Relaxed surfaces of La2O2Te (I4/mmm)

Miller indices refer to the conventional cell with roughly a = 4.1 Å, c = 13.2 Å. A slab's termination, or an adsorbate's site, needn't be the most stable one. Unless it was free, the lattice is the bulk crystal's, which may come from another functional.

A (001) slab (4 La, 4 O and 2 Te atoms), relaxed in r2SCAN with the first 4 atoms held:
10
Lattice="4.1303 0 0 0 4.1303 0 0 0 26.7052" pbc="T T F"
Te 0 0 12.306
La 2.065 2.065 14.399
O 2.065 0 15.596
O 0 2.065 15.596
La 0 0 7.962
O 2.065 0 9.048
O 0 2.065 9.048
La 2.065 2.065 10.348
La 0 0 16.882
Te 2.065 2.065 18.86
